Relaxed structures from a DFT study of Ag on Ir's site at the 1/2⟨110⟩ edge dislocation in Ir (Fm-3m)

They can include metastable forms and reference structures, such as a clean host or a free molecule. Learned potentials proposed many of the starting structures, and made any amorphous part.

The defect in the dipole's cell (AgIr743), relaxed in PBEsol with the first 506 atoms held:
744
Lattice="42.242 0 0 0.0701 26.5451 2.3458 0 0 9.383" pbc="T T T"
Ir 2.668 1.22 0.73
Ir 16.853 1.278 0.72
Ir 5.489 1.352 0.706
Ir 8.315 1.439 0.677
Ir 11.181 1.449 0.669
Ir 14.026 1.4 0.69
Ir 28.224 7.383 0.734
Ir 30.926 7.353 0.733
Ir 33.63 7.372 0.733
Ir 36.332 7.435 0.734
Ir 25.526 7.457 0.736
Ir 39.026 7.532 0.736
Ir 22.84 7.565 0.741
Ir 41.702 7.654 0.747
Ir 36.507 0.834 0.788
Ir 39.303 0.955 0.769
Ir 42.103 1.085 0.75
Ir 20.177 7.7 0.76
Ir 2.107 7.796 0.775
Ir 17.555 7.863 0.803
Ir 4.707 7.96 0.83
Ir 7.276 8.044 0.896
Ir 9.841 8.022 0.949
Ir 12.414 8.031 0.931
Ir 14.977 8.009 0.867
Ir 6.8 3.602 1.431
Ir 9.733 3.622 1.377
Ir 12.665 3.618 1.392
Ir 37.836 3.08 1.538
Ir 21.181 3.238 1.515
Ir 40.616 3.198 1.523
Ir 1.162 3.329 1.503
Ir 18.383 3.382 1.49
Ir 3.962 3.468 1.474
Ir 15.565 3.534 1.456
Ir 26.924 9.634 1.507
Ir 29.598 9.582 1.502
Ir 32.273 9.576 1.502
Ir 34.949 9.616 1.505
Ir 24.257 9.728 1.515
Ir 37.622 9.698 1.511
Ir 40.283 9.813 1.522
Ir 0.686 9.95 1.541
Ir 21.604 9.854 1.529
Ir 40.096 16.521 1.542
Ir 35.063 2.984 1.55
Ir 18.97 10.005 1.554
Ir 3.313 10.1 1.57
Ir 5.931 10.223 1.606
Ir 13.737 10.248 1.623
Ir 16.351 10.158 1.589
Ir 8.541 10.271 1.633
Ir 11.137 10.272 1.638
Ir 0.492 16.664 1.564
Ir 3.149 16.787 1.577
Ir 16.514 16.827 1.579
Ir 5.818 16.881 1.584
Ir 8.494 16.936 1.588
Ir 11.169 16.945 1.59
Ir 13.844 16.908 1.586
Ir 8.284 5.759 2.011
Ir 11.192 5.761 1.983
Ir 14.15 5.728 2.069
Ir 17.116 5.632 2.23
Ir 5.264 5.703 2.182
Ir 30.916 5.138 2.314
Ir 25.435 5.249 2.306
Ir 28.178 5.171 2.312
Ir 33.652 5.159 2.313
Ir 36.393 5.227 2.308
Ir 39.138 5.327 2.3
Ir 22.684 5.359 2.296
Ir 41.892 5.447 2.288
Ir 19.923 5.49 2.277
Ir 2.424 5.579 2.26
Ir 36.253 11.873 2.282
Ir 38.904 11.98 2.296
Ir 41.544 12.115 2.315
Ir 20.355 12.164 2.323
Ir 1.937 12.261 2.339
Ir 38.68 18.671 2.3
Ir 41.312 18.822 2.337
Ir 40.864 25.39 2.347
Ir 1.424 25.523 2.329
Ir 4.221 25.648 2.309
Ir 7.017 25.749 2.291
Ir 15.44 25.696 2.301
Ir 9.823 25.798 2.282
Ir 12.638 25.779 2.285
Ir 17.726 12.317 2.352
Ir 4.569 12.395 2.368
Ir 15.094 12.433 2.383
Ir 7.204 12.476 2.398
Ir 9.835 12.503 2.415
Ir 12.462 12.49 2.409
Ir 1.739 18.95 2.353
Ir 4.428 19.056 2.357
Ir 7.128 19.131 2.358
Ir 15.235 19.091 2.356
Ir 9.832 19.166 2.358
Ir 12.534 19.152 2.358
Ir 38.052 25.254 2.368
Ir 6.901 1.404 3.036
Ir 12.611 1.437 3.022
Ir 9.741 1.451 3.015
Ir 37.904 0.892 3.124
Ir 40.702 1.019 3.105
Ir 1.263 1.153 3.086
Ir 18.266 1.205 3.077
Ir 4.078 1.289 3.065
Ir 15.44 1.345 3.052
Ir 26.874 7.415 3.08
Ir 29.575 7.362 3.079
Ir 32.278 7.357 3.079
Ir 34.981 7.399 3.079
Ir 24.181 7.507 3.083
Ir 37.68 7.48 3.08
Ir 21.505 7.63 3.094
Ir 40.367 7.59 3.086
Ir 0.788 7.722 3.104
Ir 18.86 7.777 3.123
Ir 3.413 7.877 3.145
Ir 37.529 14.145 3.074
Ir 40.161 14.284 3.102
Ir 0.554 14.429 3.126
Ir 19.109 14.479 3.132
Ir 3.196 14.561 3.144
Ir 16.465 14.604 3.149
Ir 0.226 21.094 3.146
Ir 2.979 21.211 3.135
Ir 5.723 21.307 3.128
Ir 13.938 21.339 3.125
Ir 16.682 21.254 3.132
Ir 8.463 21.368 3.123
Ir 11.2 21.38 3.123
Ir 16.264 7.949 3.179
Ir 5.994 8.019 3.209
Ir 13.695 8.034 3.247
Ir 5.849 14.661 3.157
Ir 8.505 14.715 3.168
Ir 11.159 14.723 3.171
Ir 13.813 14.687 3.163
Ir 39.701 20.963 3.17
Ir 8.557 8.041 3.273
Ir 11.129 8.018 3.297
Ir 8.262 3.624 3.741
Ir 11.193 3.619 3.722
Ir 19.783 3.308 3.849
Ir 2.56 3.398 3.836
Ir 5.374 3.54 3.803
Ir 16.979 3.456 3.82
Ir 14.134 3.597 3.773
Ir 28.261 9.602 3.85
Ir 30.936 9.573 3.847
Ir 33.611 9.59 3.849
Ir 36.449 3.028 3.89
Ir 39.225 3.137 3.877
Ir 42.009 3.262 3.859
Ir 25.59 9.676 3.856
Ir 36.286 9.652 3.853
Ir 22.928 9.787 3.867
Ir 38.954 9.752 3.861
Ir 20.285 9.927 3.886
Ir 41.608 9.879 3.876
Ir 2.001 10.024 3.9
Ir 17.659 10.085 3.916
Ir 4.623 10.17 3.934
Ir 38.783 16.446 3.872
Ir 41.413 16.594 3.9
Ir 1.818 16.728 3.917
Ir 4.482 16.838 3.927
Ir 17.845 16.773 3.92
Ir 7.156 16.914 3.933
Ir 9.832 16.946 3.935
Ir 12.507 16.933 3.934
Ir 15.18 16.873 3.929
Ir 40.962 23.214 3.93
Ir 1.507 23.342 3.911
Ir 4.286 23.459 3.897
Ir 7.058 23.548 3.886
Ir 15.374 23.501 3.892
Ir 9.83 23.593 3.882
Ir 12.601 23.575 3.884
Ir 15.043 10.213 3.953
Ir 7.238 10.257 3.968
Ir 9.84 10.274 3.984
Ir 12.435 10.265 3.979
Ir 9.744 5.763 4.33
Ir 6.777 5.737 4.43
Ir 12.648 5.752 4.35
Ir 15.676 5.691 4.517
Ir 24.061 5.301 4.647
Ir 37.765 5.274 4.65
Ir 21.305 5.423 4.634
Ir 40.514 5.385 4.641
Ir 1.031 5.513 4.623
Ir 3.833 5.646 4.58
Ir 18.526 5.561 4.604
Ir 34.925 11.836 4.621
Ir 37.58 11.921 4.634
Ir 5.619 25.703 4.646
Ir 14.04 25.745 4.637
Ir 8.418 25.781 4.63
Ir 11.232 25.798 4.628
Ir 29.547 5.148 4.66
Ir 32.284 5.142 4.66
Ir 26.807 5.205 4.655
Ir 35.022 5.188 4.657
Ir 40.225 12.045 4.651
Ir 0.62 12.187 4.672
Ir 19.04 12.241 4.683
Ir 3.253 12.332 4.699
Ir 5.886 12.443 4.729
Ir 16.41 12.382 4.713
Ir 13.778 12.468 4.744
Ir 39.99 18.75 4.668
Ir 0.401 18.888 4.692
Ir 3.081 19.006 4.701
Ir 16.582 19.046 4.701
Ir 5.777 19.098 4.703
Ir 13.885 19.127 4.703
Ir 8.48 19.154 4.704
Ir 11.183 19.165 4.704
Ir 39.46 25.323 4.703
Ir 42.266 25.457 4.684
Ir 2.823 25.587 4.665
Ir 16.84 25.638 4.656
Ir 8.52 12.495 4.755
Ir 11.148 12.501 4.761
Ir 42.103 1.085 5.442
Ir 2.668 1.22 5.422
Ir 16.853 1.279 5.411
Ir 5.489 1.353 5.398
Ir 8.315 1.439 5.369
Ir 11.181 1.449 5.36
Ir 14.027 1.4 5.381
Ir 28.224 7.383 5.425
Ir 30.926 7.353 5.424
Ir 33.63 7.372 5.425
Ir 36.332 7.435 5.425
Ir 25.526 7.457 5.427
Ir 39.026 7.532 5.428
Ir 22.84 7.565 5.433
Ir 41.702 7.653 5.439
Ir 38.845 14.211 5.434
Ir 36.507 0.834 5.479
Ir 39.303 0.955 5.46
Ir 20.177 7.7 5.451
Ir 2.107 7.796 5.467
Ir 17.555 7.863 5.494
Ir 4.706 7.96 5.521
Ir 41.478 14.357 5.46
Ir 1.874 14.498 5.481
Ir 17.789 14.546 5.487
Ir 4.521 14.617 5.497
Ir 7.177 14.694 5.509
Ir 9.832 14.725 5.517
Ir 12.485 14.711 5.514
Ir 15.139 14.652 5.502
Ir 41.089 21.03 5.501
Ir 1.604 21.155 5.486
Ir 4.352 21.263 5.477
Ir 7.094 21.343 5.471
Ir 15.309 21.3 5.474
Ir 9.832 21.38 5.468
Ir 12.568 21.366 5.469
Ir 7.276 8.044 5.588
Ir 9.841 8.022 5.641
Ir 12.414 8.031 5.622
Ir 14.977 8.009 5.559
Ir 15.564 3.534 6.148
Ir 6.8 3.602 6.122
Ir 9.733 3.622 6.068
Ir 12.665 3.618 6.084
Ir 35.063 2.984 6.241
Ir 37.836 3.08 6.229
Ir 21.181 3.238 6.207
Ir 40.616 3.198 6.214
Ir 1.162 3.329 6.194
Ir 18.384 3.381 6.181
Ir 3.962 3.468 6.166
Ir 26.924 9.634 6.198
Ir 29.598 9.582 6.194
Ir 32.273 9.576 6.193
Ir 34.949 9.616 6.197
Ir 24.257 9.728 6.206
Ir 37.622 9.698 6.203
Ir 40.283 9.813 6.213
Ir 0.686 9.95 6.232
Ir 21.604 9.854 6.221
Ir 18.97 10.005 6.245
Ir 40.096 16.521 6.234
Ir 2.897 23.403 6.249
Ir 16.763 23.449 6.244
Ir 5.673 23.508 6.236
Ir 13.988 23.544 6.232
Ir 8.444 23.577 6.229
Ir 11.215 23.592 6.228
Ir 3.313 10.1 6.262
Ir 5.931 10.223 6.298
Ir 13.737 10.248 6.314
Ir 16.351 10.158 6.28
Ir 8.541 10.271 6.324
Ir 11.137 10.272 6.33
Ir 0.492 16.664 6.256
Ir 3.149 16.787 6.269
Ir 16.514 16.827 6.271
Ir 5.818 16.881 6.276
Ir 8.494 16.936 6.28
Ir 11.169 16.945 6.281
Ir 13.844 16.908 6.277
Ir 39.565 23.145 6.288
Ir 0.115 23.28 6.266
Ir 8.284 5.759 6.702
Ir 11.192 5.761 6.675
Ir 14.15 5.728 6.76
Ir 17.116 5.632 6.922
Ir 5.264 5.703 6.873
Ir 30.916 5.138 7.006
Ir 25.435 5.249 6.998
Ir 28.178 5.17 7.004
Ir 33.652 5.159 7.005
Ir 36.393 5.227 7
Ir 39.138 5.327 6.992
Ir 22.684 5.359 6.987
Ir 41.892 5.447 6.98
Ir 19.923 5.49 6.968
Ir 2.424 5.579 6.952
Ir 36.253 11.873 6.973
Ir 38.904 11.98 6.988
Ir 41.544 12.115 7.006
Ir 20.355 12.164 7.015
Ir 1.936 12.261 7.031
Ir 17.726 12.317 7.043
Ir 38.68 18.671 6.992
Ir 41.312 18.822 7.029
Ir 1.739 18.95 7.044
Ir 4.428 19.056 7.048
Ir 7.128 19.131 7.049
Ir 15.235 19.091 7.048
Ir 9.832 19.166 7.05
Ir 12.534 19.152 7.049
Ir 40.864 25.39 7.039
Ir 1.424 25.523 7.02
Ir 4.221 25.648 7.001
Ir 7.017 25.749 6.983
Ir 15.441 25.696 6.992
Ir 9.823 25.798 6.973
Ir 12.638 25.779 6.977
Ir 4.569 12.395 7.059
Ir 15.094 12.433 7.075
Ir 7.204 12.476 7.089
Ir 9.835 12.503 7.106
Ir 12.462 12.49 7.101
Ir 38.052 25.254 7.06
Ir 15.44 1.345 7.743
Ir 6.901 1.405 7.728
Ir 12.611 1.437 7.714
Ir 9.741 1.451 7.706
Ir 37.904 0.892 7.816
Ir 40.702 1.019 7.797
Ir 1.264 1.153 7.778
Ir 18.266 1.205 7.769
Ir 4.078 1.289 7.756
Ir 26.874 7.415 7.772
Ir 29.575 7.362 7.77
Ir 32.278 7.357 7.77
Ir 34.981 7.399 7.771
Ir 24.181 7.507 7.775
Ir 37.68 7.48 7.772
Ir 21.505 7.63 7.786
Ir 40.367 7.59 7.777
Ir 0.788 7.722 7.796
Ir 18.86 7.777 7.815
Ir 3.413 7.877 7.837
Ir 37.529 14.145 7.766
Ir 40.161 14.284 7.794
Ir 0.554 14.429 7.817
Ir 19.109 14.479 7.824
Ir 3.196 14.561 7.835
Ir 16.465 14.604 7.841
Ir 5.849 14.661 7.849
Ir 0.226 21.094 7.838
Ir 2.979 21.211 7.827
Ir 5.723 21.307 7.819
Ir 13.938 21.339 7.817
Ir 16.682 21.254 7.824
Ir 8.463 21.368 7.815
Ir 11.2 21.38 7.814
Ir 16.264 7.949 7.87
Ir 5.994 8.019 7.9
Ir 13.695 8.034 7.938
Ir 8.505 14.715 7.86
Ir 11.159 14.723 7.863
Ir 13.813 14.687 7.855
Ir 39.701 20.963 7.862
Ir 8.558 8.041 7.964
Ir 11.129 8.018 7.988
Ir 8.262 3.625 8.433
Ir 11.194 3.619 8.413
Ir 19.783 3.308 8.541
Ir 2.56 3.398 8.527
Ir 5.374 3.54 8.494
Ir 16.979 3.456 8.511
Ir 14.134 3.597 8.465
Ir 28.261 9.602 8.542
Ir 30.935 9.573 8.539
Ir 33.611 9.59 8.54
Ir 25.59 9.676 8.547
Ir 36.286 9.652 8.545
Ir 36.449 3.028 8.582
Ir 39.225 3.137 8.568
Ir 42.009 3.262 8.551
Ir 22.928 9.787 8.558
Ir 38.954 9.752 8.553
Ir 20.285 9.927 8.577
Ir 41.608 9.879 8.567
Ir 2.001 10.024 8.591
Ir 17.659 10.085 8.608
Ir 4.623 10.17 8.625
Ir 15.043 10.213 8.644
Ir 38.783 16.446 8.564
Ir 41.413 16.594 8.592
Ir 1.818 16.728 8.609
Ir 4.482 16.838 8.619
Ir 17.845 16.773 8.612
Ir 7.156 16.914 8.624
Ir 9.832 16.946 8.627
Ir 12.507 16.933 8.625
Ir 15.18 16.873 8.62
Ir 40.962 23.214 8.622
Ir 1.507 23.342 8.603
Ir 4.286 23.459 8.588
Ir 7.058 23.548 8.577
Ir 15.374 23.501 8.583
Ir 9.83 23.593 8.574
Ir 12.601 23.575 8.575
Ir 7.238 10.257 8.659
Ir 9.84 10.274 8.675
Ir 12.435 10.265 8.671
Ir 9.744 5.764 9.022
Ir 12.648 5.752 9.041
Ir 6.776 5.737 9.122
Ir 15.676 5.691 9.209
Ir 26.807 5.205 9.347
Ir 35.022 5.188 9.348
Ir 24.061 5.301 9.339
Ir 37.765 5.274 9.342
Ir 21.305 5.423 9.326
Ir 40.515 5.385 9.332
Ir 1.031 5.513 9.315
Ir 3.833 5.646 9.271
Ir 18.526 5.561 9.295
Ir 34.925 11.836 9.313
Ir 37.58 11.921 9.326
Ir 40.225 12.045 9.342
Ir 16.84 25.638 9.348
Ir 5.619 25.703 9.337
Ir 14.04 25.745 9.329
Ir 8.418 25.781 9.322
Ir 11.232 25.798 9.319
Ir 29.547 5.148 9.351
Ir 32.284 5.142 9.352
Ir 0.62 12.187 9.363
Ir 19.04 12.241 9.374
Ir 3.253 12.332 9.39
Ir 5.886 12.443 9.421
Ir 16.41 12.382 9.404
Ir 8.52 12.495 9.446
Ir 13.777 12.468 9.436
Ir 39.99 18.75 9.36
Ir 0.401 18.888 9.384
Ir 3.081 19.006 9.393
Ir 16.582 19.046 9.392
Ir 5.777 19.098 9.395
Ir 13.885 19.127 9.395
Ir 8.48 19.154 9.395
Ir 11.183 19.165 9.395
Ir 39.46 25.323 9.395
Ir 42.266 25.457 9.375
Ir 2.823 25.587 9.356
Ir 11.148 12.501 9.452
Ir 38.845 14.211 10.126
Ir 41.478 14.357 10.152
Ir 1.874 14.498 10.172
Ir 17.789 14.546 10.179
Ir 4.521 14.617 10.188
Ir 7.177 14.694 10.201
Ir 9.832 14.725 10.209
Ir 12.485 14.711 10.206
Ir 15.139 14.652 10.194
Ir 41.089 21.03 10.192
Ir 1.604 21.155 10.178
Ir 4.352 21.263 10.168
Ir 7.094 21.343 10.162
Ir 15.309 21.3 10.166
Ir 9.832 21.38 10.16
Ir 12.568 21.366 10.161
Ir 2.897 23.403 10.941
Ir 16.763 23.449 10.936
Ir 5.673 23.508 10.928
Ir 13.988 23.544 10.924
Ir 8.444 23.577 10.92
Ir 11.215 23.592 10.92
Ir 39.565 23.145 10.979
Ir 0.115 23.28 10.957
Ir 19.671 1.136 0.741
Ir 28.088 0.744 0.794
Ir 30.892 0.711 0.802
Ir 33.714 0.755 0.803
Ir 25.288 0.858 0.774
Ir 22.483 0.995 0.757
Ir 26.75 2.996 1.543
Ir 23.97 3.108 1.531
Ir 29.659 16.233 1.459
Ir 32.253 16.241 1.458
Ir 27.048 16.281 1.482
Ir 34.857 16.269 1.477
Ir 24.438 16.416 1.521
Ir 37.473 16.373 1.51
Ir 29.519 2.931 1.551
Ir 32.289 2.928 1.553
Ir 21.814 16.569 1.55
Ir 19.173 16.711 1.569
Ir 30.959 18.506 2.146
Ir 28.41 18.436 2.179
Ir 33.53 18.463 2.185
Ir 36.094 18.517 2.244
Ir 28.288 11.82 2.274
Ir 30.943 11.792 2.267
Ir 33.597 11.809 2.272
Ir 25.634 11.899 2.287
Ir 22.989 12.017 2.302
Ir 25.849 18.562 2.27
Ir 23.243 18.724 2.317
Ir 20.598 18.867 2.342
Ir 21.04 25.44 2.337
Ir 18.238 25.575 2.32
Ir 17.926 18.993 2.353
Ir 29.516 25.042 2.404
Ir 26.694 25.141 2.374
Ir 32.417 25.082 2.417
Ir 35.24 25.141 2.395
Ir 23.851 25.295 2.353
Ir 29.636 14.017 3.03
Ir 32.263 14.015 3.027
Ir 34.895 14.051 3.046
Ir 29.487 0.718 3.145
Ir 32.299 0.721 3.149
Ir 26.691 0.795 3.13
Ir 35.113 0.793 3.143
Ir 23.889 0.922 3.111
Ir 21.077 1.066 3.096
Ir 27.004 14.072 3.054
Ir 24.371 14.18 3.083
Ir 21.742 14.331 3.111
Ir 19.425 21.141 3.139
Ir 36.867 20.839 3.236
Ir 24.897 20.855 3.171
Ir 22.153 21.009 3.152
Ag 27.97 20.78 3.374
Ir 33.939 20.769 3.386
Ir 31.067 20.751 3.453
Ir 30.953 16.24 3.802
Ir 33.552 16.248 3.811
Ir 25.742 16.334 3.847
Ir 28.359 16.267 3.814
Ir 36.164 16.312 3.839
Ir 30.904 2.922 3.897
Ir 25.362 3.048 3.882
Ir 28.135 2.958 3.892
Ir 33.677 2.954 3.898
Ir 22.576 3.173 3.869
Ir 23.127 16.493 3.883
Ir 20.496 16.642 3.906
Ir 23.721 23.12 3.936
Ir 20.931 23.266 3.921
Ir 18.148 23.392 3.904
Ir 32.47 22.904 4.046
Ir 26.504 22.978 3.978
Ir 35.348 22.953 3.999
Ir 38.17 23.075 3.956
Ir 29.598 22.901 4.068
Ir 29.678 18.514 4.505
Ir 32.247 18.474 4.503
Ir 29.615 11.801 4.615
Ir 32.269 11.795 4.614
Ir 26.961 11.852 4.626
Ir 24.31 11.953 4.64
Ir 27.108 18.453 4.599
Ir 34.809 18.477 4.559
Ir 24.55 18.646 4.634
Ir 37.382 18.588 4.62
Ir 21.671 12.089 4.658
Ir 21.924 18.797 4.679
Ir 19.264 18.933 4.695
Ir 28.108 25.063 4.732
Ir 25.264 25.221 4.711
Ir 36.649 25.194 4.727
Ir 22.442 25.371 4.692
Ir 19.639 25.509 4.674
Ir 30.983 25.067 4.768
Ir 33.834 25.105 4.756
Ir 22.482 0.995 5.45
Ir 19.672 1.135 5.433
Ir 28.32 14.037 5.384
Ir 30.949 14.012 5.371
Ir 33.578 14.027 5.38
Ir 25.687 14.116 5.415
Ir 36.212 14.09 5.406
Ir 23.056 14.257 5.444
Ir 28.088 0.741 5.487
Ir 30.894 0.711 5.495
Ir 33.713 0.755 5.494
Ir 25.29 0.855 5.467
Ir 20.426 14.406 5.468
Ir 23.558 20.941 5.513
Ir 38.301 20.896 5.537
Ir 20.793 21.077 5.489
Ir 18.049 21.2 5.481
Ir 26.35 20.778 5.622
Ir 35.41 20.795 5.656
Ir 29.604 20.749 5.848
Ir 32.451 20.748 5.791
Ir 29.518 2.932 6.241
Ir 32.288 2.928 6.243
Ir 26.751 2.997 6.234
Ir 23.972 3.107 6.221
Ir 29.657 16.248 6.151
Ir 32.251 16.239 6.15
Ir 27.053 16.284 6.18
Ir 34.857 16.269 6.169
Ir 24.436 16.412 6.213
Ir 37.473 16.373 6.201
Ir 21.813 16.567 6.242
Ir 19.173 16.711 6.26
Ir 27.981 22.841 6.317
Ir 25.13 23.042 6.3
Ir 36.766 23.008 6.318
Ir 22.326 23.195 6.272
Ir 19.538 23.33 6.257
Ir 31.022 22.904 6.406
Ir 33.911 22.91 6.371
Ir 30.963 18.49 6.843
Ir 28.398 18.494 6.877
Ir 33.529 18.463 6.875
Ir 36.093 18.518 6.936
Ir 28.287 11.82 6.966
Ir 30.942 11.793 6.959
Ir 33.597 11.809 6.963
Ir 25.635 11.898 6.979
Ir 22.989 12.017 6.994
Ir 25.833 18.544 6.956
Ir 23.238 18.721 7.008
Ir 20.597 18.867 7.033
Ir 17.925 18.993 7.045
Ir 23.852 25.296 7.05
Ir 21.04 25.44 7.028
Ir 18.238 25.575 7.011
Ir 29.521 25.046 7.094
Ir 26.696 25.137 7.059
Ir 32.418 25.082 7.115
Ir 35.241 25.14 7.086
Ir 29.635 14.02 7.719
Ir 32.263 14.013 7.719
Ir 27.003 14.075 7.742
Ir 34.895 14.051 7.738
Ir 29.489 0.72 7.836
Ir 32.307 0.727 7.844
Ir 26.688 0.798 7.822
Ir 35.113 0.792 7.834
Ir 23.887 0.924 7.803
Ir 21.078 1.065 7.788
Ir 24.371 14.182 7.776
Ir 21.742 14.331 7.802
Ir 22.161 21.009 7.843
Ir 19.425 21.141 7.831
Ir 36.875 20.838 7.925
Ir 24.914 20.861 7.863
Ir 28.048 20.772 8.124
Ir 31.038 20.752 8.15
Ir 33.924 20.766 8.084
Ir 30.954 16.238 8.495
Ir 33.554 16.246 8.502
Ir 25.745 16.34 8.543
Ir 28.359 16.257 8.507
Ir 36.165 16.312 8.531
Ir 30.902 2.921 8.589
Ir 25.363 3.049 8.574
Ir 28.135 2.958 8.586
Ir 33.676 2.953 8.589
Ir 22.577 3.172 8.56
Ir 23.127 16.493 8.575
Ir 20.496 16.643 8.599
Ir 26.543 22.936 8.647
Ir 23.72 23.126 8.635
Ir 38.17 23.076 8.648
Ir 20.932 23.265 8.611
Ir 18.149 23.392 8.595
Ir 32.466 22.907 8.744
Ir 35.348 22.949 8.687
Ir 29.542 22.876 8.751
Ir 29.676 18.502 9.201
Ir 32.249 18.468 9.198
Ir 29.616 11.801 9.306
Ir 32.27 11.793 9.305
Ir 26.96 11.852 9.318
Ir 24.31 11.953 9.331
Ir 21.672 12.09 9.35
Ir 27.12 18.488 9.264
Ir 34.81 18.476 9.25
Ir 24.548 18.642 9.334
Ir 37.382 18.588 9.311
Ir 21.924 18.798 9.37
Ir 19.264 18.933 9.386
Ir 28.107 25.08 9.419
Ir 33.832 25.103 9.446
Ir 25.274 25.213 9.397
Ir 36.649 25.193 9.418
Ir 22.444 25.37 9.383
Ir 19.639 25.508 9.366
Ir 30.974 25.066 9.455
Ir 28.319 14.036 10.075
Ir 30.948 14.016 10.064
Ir 33.577 14.026 10.072
Ir 25.686 14.115 10.107
Ir 36.212 14.09 10.098
Ir 23.057 14.258 10.136
Ir 20.426 14.406 10.159
Ir 26.303 20.776 10.219
Ir 23.552 20.945 10.2
Ir 38.3 20.897 10.23
Ir 20.791 21.077 10.179
Ir 18.046 21.199 10.172
Ir 35.415 20.794 10.341
Ir 29.61 20.766 10.481
Ir 32.456 20.754 10.469
Ir 19.537 23.33 10.948
Ir 27.971 22.899 10.988
Ir 25.155 23.042 11
Ir 36.764 23.009 11.01
Ir 22.324 23.194 10.966
Ir 31.009 22.9 11.107
Ir 33.917 22.911 11.063
